Relaxed structures: HfB2 on BeTe(001)

The contact is strained to fit the semiconductor's face, in one or more orientations, and the learned potential PET-MAD chose the terminations. DFT then relaxed each cell, with the semiconductor's middle held.

A periodic cell with two interfaces (B72Be40Hf45Te45), relaxed in r2SCAN:
202
Lattice="4.0024 4.0024 0 -12.0071 8.0047 0 5.5105 -1.578 40.8498" pbc="T T T"
Te 0 2.001 0
Te -8.005 6.004 0
Te -4.002 6.003 0
Te 0 6.003 0
Te -8.005 10.006 0
Be -2.001 2.001 1.415
Be 2.001 2.001 1.415
Be -6.003 6.004 1.415
Be -2.001 6.003 1.415
Be -6.003 10.006 1.415
Te -2.001 4.002 2.83
Te 2.001 4.002 2.83
Te -10.006 8.005 2.83
Te -6.003 8.005 2.83
Te -2.001 8.005 2.83
Be -4.002 4.002 4.245
Be 0 4.002 4.245
Be 4.002 4.002 4.245
Be -8.005 8.005 4.245
Be -4.002 8.005 4.245
Te -8.01 6.004 5.626
Te -3.999 5.999 5.621
Te -0.009 2.007 5.704
Te 0.027 5.987 5.669
Te -8.03 10.022 5.669
Be -2.002 5.922 7.037
Be -5.998 5.973 7.003
Be -6.004 10.008 7.022
Be 1.984 2.049 7.14
Be -2.008 2.044 7.194
Te -9.948 8.001 8.445
Te -5.975 7.981 8.396
Te -2.012 7.973 8.396
Te -1.941 4.047 8.534
Te 2.038 4 8.69
Be -3.995 4.08 9.722
Be -7.959 7.931 9.782
Be -3.975 7.999 9.784
Be 4.134 3.921 9.873
Te -7.989 5.964 11.209
Te -4.271 6.028 11.248
Te -0.085 1.927 11.25
Be 1.73 4.322 11.313
Te -0.019 6.21 11.283
Te -7.648 9.875 11.265
Hf 4.161 3.784 13.505
Hf 1.975 5.931 13.525
Hf -8.706 8.594 13.546
Hf 1.09 2.869 13.592
Hf -4.23 4.152 13.575
Hf -1.15 5.048 13.56
Hf -6.405 6.416 13.552
Hf -3.333 7.331 13.553
Hf -5.626 9.521 13.559
B 1.517 1.053 15.199
B -0.242 1.522 15.214
B 2.872 2.408 15.199
B -0.706 3.276 15.223
B -2.472 3.726 15.213
B 2.42 4.183 15.225
B 0.651 4.631 15.225
B -2.913 5.509 15.211
B -4.661 5.985 15.206
B 0.188 6.385 15.215
B -8.26 6.835 15.197
B -1.566 6.855 15.21
B -5.127 7.752 15.207
B -6.916 8.184 15.206
B -2.006 8.638 15.207
B -3.783 9.099 15.197
B -7.385 9.95 15.192
B -6.043 11.291 15.194
Hf 3.309 0.619 16.926
Hf 1.087 2.84 16.936
Hf 4.198 3.732 16.93
Hf -4.243 4.183 16.933
Hf -1.136 5.069 16.936
Hf 1.977 5.956 16.94
Hf -6.466 6.408 16.927
Hf -3.354 7.302 16.93
Hf -5.585 9.523 16.924
B 4.639 1.949 18.644
B 5.986 3.298 18.648
B -4.684 5.97 18.647
B -8.255 6.845 18.647
B -5.141 7.735 18.648
B -6.911 8.19 18.65
B -3.796 9.081 18.645
B 1.528 1.06 18.651
B -0.239 1.517 18.651
B 2.873 2.406 18.653
B -0.697 3.284 18.658
B -2.462 3.743 18.654
B 2.417 4.172 18.654
B 0.65 4.63 18.659
B -2.917 5.511 18.654
B 0.193 6.397 18.65
B -1.573 6.856 18.652
B -2.027 8.624 18.652
Hf 3.313 0.624 20.368
Hf 1.089 2.846 20.371
Hf 4.202 3.736 20.37
Hf -4.247 4.181 20.369
Hf -1.133 5.071 20.372
Hf 1.98 5.959 20.373
Hf -6.471 6.406 20.364
Hf -3.356 7.296 20.368
Hf -5.58 9.518 20.366
B 1.527 1.061 22.09
B -0.239 1.519 22.091
B 4.641 1.953 22.083
B 2.874 2.408 22.088
B -0.694 3.285 22.09
B 5.987 3.298 22.086
B -2.46 3.743 22.09
B 2.417 4.175 22.09
B 0.652 4.632 22.093
B -2.917 5.51 22.087
B -4.685 5.967 22.084
B 0.195 6.399 22.088
B -8.255 6.845 22.084
B -1.572 6.854 22.084
B -5.141 7.733 22.083
B -6.909 8.191 22.088
B -2.03 8.622 22.09
B -3.796 9.079 22.082
Hf 3.314 0.623 23.803
Hf 1.09 2.845 23.813
Hf 4.199 3.736 23.808
Hf -4.247 4.181 23.805
Hf -1.13 5.072 23.808
Hf 1.98 5.962 23.812
Hf -6.47 6.406 23.8
Hf -3.357 7.292 23.803
Hf -5.58 9.52 23.804
B 1.519 1.049 25.535
B -0.249 1.513 25.538
B 4.641 1.952 25.526
B 2.865 2.394 25.527
B -0.684 3.293 25.538
B 5.994 3.302 25.534
B -2.452 3.756 25.537
B 2.405 4.17 25.54
B 0.666 4.639 25.54
B -2.925 5.504 25.534
B -4.7 5.954 25.52
B 0.203 6.413 25.528
B -8.241 6.855 25.521
B -1.572 6.854 25.525
B -5.144 7.73 25.523
B -6.895 8.199 25.525
B -2.043 8.613 25.526
B -3.794 9.082 25.523
Hf 3.346 0.626 27.189
Hf 1.095 2.803 27.197
Hf 4.169 3.715 27.18
Hf -1.097 5.093 27.184
Hf 1.974 6.008 27.2
Hf -6.469 6.407 27.168
Hf -3.375 7.272 27.172
Hf -0.283 8.182 27.19
Hf -5.563 9.538 27.178
Te 1.484 0.664 29.506
Te -2.453 4.18 29.508
Te -6.536 8.294 29.527
Te -2.443 8.536 29.528
Te 1.509 4.417 29.568
Be 3.489 0.445 30.922
Be -4.49 8.43 30.928
Be -0.463 8.403 30.924
Be -0.47 4.435 30.977
Be 3.496 4.416 30.973
Te 7.488 2.432 32.328
Te -4.467 6.418 32.327
Te -0.491 2.423 32.376
Te 3.531 2.42 32.362
Te -0.507 6.429 32.365
Be -6.494 6.426 33.74
Be 1.518 2.423 33.781
Be 5.519 2.418 33.784
Be -2.499 6.432 33.784
Be 1.504 6.426 33.782
Te 5.514 0.413 35.18
Te -2.496 4.427 35.189
Te 1.509 4.424 35.19
Te 5.514 4.423 35.189
Te -2.497 8.437 35.18
Be 3.509 0.423 36.605
Be -0.493 4.426 36.605
Be 3.509 4.426 36.605
Be -4.495 8.428 36.605
Be -0.493 8.428 36.605
Te -0.493 2.424 38.02
Te 3.509 2.424 38.02
Te 7.512 2.424 38.02
Te -4.495 6.427 38.02
Te -0.493 6.427 38.02
Be 1.508 2.424 39.435
Be 5.51 2.424 39.435
Be -6.497 6.427 39.435
Be -2.494 6.427 39.435
Be 1.508 6.427 39.435
